Relaxed point defects in Hf3Al3C5 (P63/mmc)

Each is one defect in a periodic cell, named by the atoms that it adds and removes. Nearby atoms may have rearranged, and its site needn't be the most stable one. Unless it was free, the lattice is the bulk crystal's, which may come from another functional.

H in place of one C atom (Al42C69HHf42), relaxed in r2SCAN:
154
Lattice="-8.2964 -2.874 0 6.6371 -5.7479 0 0 0 27.3921" pbc="T T T"
Hf 3.33 -5.737 -0.003
Hf -4.993 -2.87 -0.003
Hf -1.655 -2.89 -0.003
Hf 1.659 -2.874 0.003
C 1.63 -6.701 1.354
C -3.308 -3.86 1.354
C -6.637 -3.813 1.356
C -0.016 -3.841 1.356
C 3.335 -3.841 1.356
C -1.641 -0.935 1.354
H -1.659 -6.706 1.54
Hf -4.964 -4.794 2.586
Hf 1.649 -4.799 2.586
Hf -3.319 -1.916 2.559
Hf -0.003 -1.902 2.586
Hf 0.076 -7.715 2.653
Hf 4.896 -4.831 2.653
Hf -1.653 -4.698 2.653
C 3.333 -5.744 4.086
C -4.988 -2.863 4.086
C -1.663 -2.888 4.086
C 1.659 -2.874 4.088
C -3.343 -5.737 4.204
C 0.021 -5.732 4.204
C 0.003 -0.027 4.204
Al -1.659 -6.706 4.786
Al 1.712 -6.715 4.847
Al -3.337 -3.782 4.847
Al -1.694 -0.999 4.847
Al -6.597 -3.877 4.855
Al 0.019 -3.775 4.855
Al 3.26 -3.844 4.855
Al -3.318 -5.747 6.68
Al 0 -5.748 6.68
Al 0 0 6.68
C -1.659 -6.706 6.822
C 1.663 -6.703 6.85
C -6.638 -3.832 6.856
C -3.323 -3.831 6.85
C 0 -3.833 6.856
C 3.319 -3.831 6.856
C -1.658 -0.962 6.85
Al 3.323 -5.747 6.992
Al -4.981 -2.87 6.992
Al -1.661 -2.879 6.992
Al 1.659 -2.874 7.019
Al -1.659 -6.706 8.827
Al 1.618 -6.68 8.864
Al -3.32 -3.881 8.864
Al -0.004 -3.887 8.868
Al -6.683 -3.801 8.868
Al 3.368 -3.808 8.868
Al -1.616 -0.935 8.864
C 3.322 -5.745 9.507
C -4.983 -2.872 9.507
C -1.658 -2.879 9.507
C 1.659 -2.874 9.501
C -1.663 -8.604 9.613
C -3.301 -5.754 9.613
C -0.014 -5.76 9.613
Hf -0.012 -7.657 11.114
Hf -4.977 -4.79 11.111
Hf -1.66 -4.804 11.114
Hf 1.658 -4.791 11.111
Hf 4.99 -4.783 11.114
Hf -3.319 -1.916 11.09
Hf 0 -1.915 11.111
C -1.659 -6.706 12.345
C 1.666 -6.705 12.327
C -6.639 -3.835 12.332
C -3.322 -3.827 12.327
C 0.003 -3.832 12.332
C 3.317 -3.829 12.332
C -1.662 -0.964 12.327
Hf -3.319 -5.747 13.701
Hf 0.001 -5.748 13.701
Hf 3.322 -5.749 13.689
Hf -4.979 -2.871 13.689
Hf -1.661 -2.876 13.689
Hf 1.659 -2.874 13.69
Hf -0.001 -0.001 13.701
C -3.319 -1.916 15.049
C -0.004 -7.662 15.059
C -4.979 -4.789 15.051
C -1.659 -4.794 15.059
C 1.661 -4.79 15.051
C 4.982 -4.788 15.059
C -0.001 -1.917 15.051
Hf -1.659 -6.706 16.293
Hf 1.668 -6.706 16.281
Hf -6.635 -3.836 16.276
Hf -3.323 -3.825 16.281
Hf 0.003 -3.828 16.276
Hf 3.314 -3.832 16.276
Hf -1.664 -0.965 16.281
C 3.315 -5.756 17.795
C -4.969 -2.873 17.795
C -1.664 -2.867 17.795
C 1.659 -2.874 17.792
C -3.327 -5.744 17.87
C 0.007 -5.743 17.87
C 0.001 -0.009 17.87
Al 0.031 -7.68 18.523
Al -5.009 -4.772 18.534
Al -1.66 -4.755 18.523
Al 1.691 -4.772 18.534
Al 4.948 -4.808 18.523
Al 0 -1.952 18.534
Al -3.319 -1.916 18.546
Al -3.319 -5.747 20.427
Al 0.001 -5.749 20.427
Al -0.001 -0.001 20.427
C -0.001 -7.664 20.536
C -4.978 -4.79 20.543
C -1.658 -4.791 20.536
C 1.66 -4.79 20.543
C 4.978 -4.789 20.536
C 0 -1.916 20.543
Al 3.32 -5.747 20.642
Al -4.98 -2.874 20.642
Al -1.659 -2.876 20.642
Al 1.659 -2.874 20.648
C -3.319 -1.916 20.55
Al -0.038 -7.649 22.546
Al -1.653 -4.83 22.546
Al 5.01 -4.764 22.546
Al -4.943 -4.81 22.555
Al 1.624 -4.81 22.555
Al -3.319 -1.916 22.567
Al 0 -1.876 22.555
C 3.322 -5.738 23.215
C -4.988 -2.876 23.215
C -1.653 -2.882 23.215
C 1.659 -2.874 23.21
C -1.666 -8.613 23.29
C -0.005 -5.758 23.29
C -3.307 -5.747 23.29
Hf -1.659 -6.706 24.83
Hf 1.65 -6.712 24.788
Hf -6.617 -3.839 24.787
Hf -3.308 -3.837 24.788
Hf -0.004 -3.811 24.787
Hf 3.303 -3.846 24.787
Hf -1.66 -0.947 24.788
C 0.007 -7.659 26.031
C -4.964 -4.796 26.041
C -1.667 -4.786 26.031
C 1.647 -4.799 26.041
C 4.979 -4.799 26.031
C -3.319 -1.916 26.02
C -0.002 -1.901 26.041
Hf -3.393 -5.7 27.342
Hf 0.079 -5.708 27.342
Hf -0.005 -0.088 27.342
